Relaxed surfaces of Pd5In2Cu2 (P42/mnm)

Miller indices refer to the conventional cell with roughly a = 8.4 Å, c = 3.9 Å. A slab's termination, or an adsorbate's site, needn't be the most stable one. Unless it was free, the lattice is the bulk crystal's, which may come from another functional.

A (301) slab (20 Cu, 20 In and 50 Pd atoms), relaxed in r2SCAN:
90
Lattice="8.4444 0 0 0 14.2808 0 0 0 23.4712" pbc="T T F"
In 2.762 4.505 7.079
In 7.025 6.884 7.116
In 1.461 11.645 7.079
In 5.641 14.024 7.116
Pd 8.418 4.535 7.224
Pd 4.229 6.805 7.231
Pd 4.249 11.675 7.224
Pd 8.438 13.946 7.231
Pd 1.43 2.094 7.272
Pd 7.046 2.095 7.294
Pd 4.212 2.193 7.261
Cu 5.674 4.463 7.292
Cu 1.374 6.92 7.291
Pd 2.792 9.234 7.272
Pd 5.621 9.236 7.294
Pd 0.01 9.333 7.261
Cu 6.993 11.603 7.292
Cu 2.848 14.06 7.291
Cu 7.048 0.448 9.469
In 1.414 0.479 9.463
Pd 4.237 0.487 9.45
In 5.665 2.829 9.513
Pd 0.009 2.853 9.525
Cu 2.832 2.869 9.451
Pd 1.441 5.239 9.46
Pd 4.22 5.206 9.463
Pd 7.018 5.244 9.476
In 2.808 7.62 9.463
Cu 5.618 7.588 9.469
Pd 8.429 7.627 9.45
Cu 1.39 10.009 9.451
Pd 4.214 9.993 9.525
In 7.002 9.969 9.513
Pd 0.002 12.346 9.463
Pd 2.781 12.38 9.46
Pd 5.648 12.385 9.476
Pd 0 1.198 11.736
Pd 2.789 1.208 11.731
Pd 5.656 1.189 11.74
In 1.434 3.598 11.727
Pd 4.223 3.587 11.716
In 5.656 5.939 11.744
Cu 2.837 5.961 11.701
Pd 1.434 8.348 11.731
Pd 4.222 8.339 11.736
Pd 7.011 8.33 11.74
In 2.789 10.739 11.727
Pd 8.443 10.727 11.716
Cu 1.385 13.101 11.701
In 7.011 13.08 11.744
Cu 7.059 3.576 11.77
Pd 0.001 5.95 11.755
Cu 5.607 10.717 11.77
Pd 4.221 13.091 11.755
Pd 4.231 6.684 13.947
Pd 8.436 13.825 13.947
Cu 1.396 1.949 14.002
Pd 4.207 1.91 14.021
In 7.031 1.918 14.008
Pd 2.796 4.293 13.995
Pd 5.663 4.298 14.011
Pd 8.442 4.331 14.008
In 1.443 6.708 13.958
Cu 7.054 6.668 14.02
Pd 0.015 9.05 14.021
Cu 2.826 9.089 14.002
In 5.636 9.058 14.008
Pd 1.426 11.434 13.995
Pd 7.003 11.438 14.011
Pd 4.224 11.472 14.008
In 2.779 13.849 13.958
Cu 5.612 13.809 14.02
Pd 4.233 0.204 16.21
Pd 1.398 0.301 16.177
Pd 7.014 0.303 16.199
Cu 5.596 2.617 16.18
Pd 0.006 2.732 16.241
Pd 4.196 5.002 16.248
Cu 1.452 5.074 16.179
Pd 8.434 7.344 16.21
Pd 2.824 7.442 16.177
Pd 5.652 7.443 16.199
Cu 7.07 9.758 16.18
Pd 4.216 9.872 16.241
Pd 0.026 12.143 16.248
Cu 2.771 12.215 16.179
In 2.803 2.654 16.355
In 6.984 5.033 16.393
In 1.419 9.794 16.355
In 5.683 12.173 16.393

A (201) slab (16 Cu, 16 In and 40 Pd atoms), relaxed in r2SCAN:
72
Lattice="8.4444 0 0 0 11.413 0 0 0 25.2595" pbc="T T F"
In 5.689 7.28 7.287
Pd 0.006 7.287 7.379
Cu 2.83 7.434 7.44
Pd 1.431 9.606 7.796
Pd 7.045 9.609 7.797
Pd 4.228 9.671 7.787
In 2.767 0.547 7.997
Cu 5.676 0.459 8.209
Pd 8.426 0.557 8.162
In 7.015 2.842 8.467
Cu 1.38 2.844 8.639
Pd 4.227 2.759 8.578
Pd 2.774 5.14 8.997
Pd 5.616 5.128 9.029
Pd 0.005 5.125 9.064
In 1.42 7.474 9.64
Pd 4.238 7.48 9.592
Cu 7.065 7.456 9.64
Pd 0.001 9.809 10.138
Cu 2.831 9.844 10.05
In 5.663 9.791 10.111
Pd 1.445 0.749 10.487
Pd 4.221 0.736 10.469
Pd 7.014 0.761 10.495
In 2.79 3.11 10.901
Cu 5.616 3.068 10.915
Pd 8.426 3.086 10.916
Cu 1.374 5.412 11.445
Pd 4.195 5.393 11.427
In 7.002 5.385 11.436
Pd 5.65 7.725 11.968
Pd 8.442 7.732 11.993
Pd 2.787 7.751 11.984
In 1.434 10.099 12.413
Pd 4.217 10.105 12.388
Cu 7.055 10.055 12.467
Cu 2.833 1.025 12.793
In 5.656 0.981 12.846
Pd 8.439 0.974 12.871
Pd 4.22 3.347 13.266
Pd 7.01 3.329 13.276
Pd 1.428 3.355 13.292
In 2.779 5.695 13.824
Cu 5.596 5.668 13.814
Pd 8.417 5.686 13.832
Cu 1.394 8.011 14.345
Pd 4.204 7.994 14.344
In 7.012 7.97 14.359
Pd 2.791 10.319 14.765
Pd 5.667 10.331 14.773
Pd 8.443 10.344 14.79
In 1.441 1.289 15.149
Pd 4.223 1.27 15.121
Cu 7.054 1.236 15.209
Cu 2.842 3.623 15.619
In 5.642 3.606 15.619
Pd 0.016 3.6 15.668
Pd 1.394 5.951 16.231
Pd 4.228 5.955 16.196
Pd 6.996 5.94 16.263
Cu 5.602 8.236 16.621
Pd 0.005 8.321 16.682
In 2.793 8.238 16.793
Pd 4.204 10.523 17.097
Cu 1.454 10.621 17.05
In 6.989 10.532 17.262
Pd 0.006 1.409 17.473
Pd 2.822 1.471 17.462
Pd 5.654 1.474 17.463
Cu 7.052 3.646 17.82
Pd 4.229 3.793 17.881
In 1.466 3.8 17.972

A (110) slab (8 Cu, 8 In and 20 Pd atoms), relaxed in r2SCAN:
36
Lattice="3.8389 0 0 0 11.9422 0 0 0 24.3817" pbc="T T F"
In 0 0 7.108
Pd 1.919 1.943 7.296
Pd 0 3.999 7.306
Cu 1.919 5.971 7.349
Pd 0 7.943 7.306
Pd 1.919 9.999 7.296
Pd 1.919 0 9.203
Cu 0 1.961 9.199
In 1.919 3.945 9.218
Pd 0 5.971 9.208
In 1.919 7.997 9.218
Cu 0 9.981 9.199
In 0 0 11.225
Pd 1.919 1.97 11.173
Pd 0 4.005 11.189
Cu 1.919 5.971 11.175
Pd 0 7.937 11.189
Pd 1.919 9.972 11.173
Cu 1.919 0 13.207
Pd 0 1.966 13.192
Pd 1.919 4.001 13.209
In 0 5.971 13.157
Pd 1.919 7.941 13.209
Pd 0 9.976 13.192
Pd 0 0 15.174
In 1.919 2.026 15.164
Cu 0 4.01 15.183
Pd 1.919 5.971 15.178
Cu 0 7.932 15.183
In 1.919 9.916 15.164
Cu 1.919 0 17.032
Pd 0 1.972 17.076
Pd 1.919 4.028 17.086
Pd 1.919 7.915 17.086
Pd 0 9.97 17.076
In 0 5.971 17.273

A (100) slab (8 Cu, 8 In and 20 Pd atoms), relaxed in r2SCAN:
36
Lattice="3.8389 0 0 0 8.4444 0 0 0 29.885" pbc="T T F"
In 0 5.67 7.232
Pd 0 8.427 7.322
Cu 0 2.707 7.403
Pd 1.919 4.19 8.469
Pd 1.919 1.403 8.628
Pd 1.919 6.992 8.671
Cu 0 5.594 10.017
Pd 0 0.01 10.09
In 0 2.796 10.055
Pd 1.919 4.245 11.347
In 1.919 7.025 11.432
Cu 1.919 1.407 11.466
Pd 0 2.82 12.83
Pd 0 5.669 12.833
Pd 0 0.021 12.857
Pd 1.919 4.254 14.247
Cu 1.919 7.086 14.236
In 1.919 1.463 14.269
Pd 0 0.032 15.638
Cu 0 2.864 15.649
In 0 5.685 15.616
Pd 1.919 4.244 17.028
Pd 1.919 1.447 17.052
Pd 1.919 7.042 17.055
Cu 0 5.629 18.419
Pd 0 0.023 18.538
In 0 2.803 18.453
Pd 1.919 4.232 19.795
In 1.919 7.018 19.83
Cu 1.919 1.372 19.868
Pd 0 2.769 21.214
Pd 0 5.625 21.257
Pd 0 8.412 21.416
Cu 1.919 6.929 22.482
Pd 1.919 4.204 22.563
In 1.919 1.447 22.654
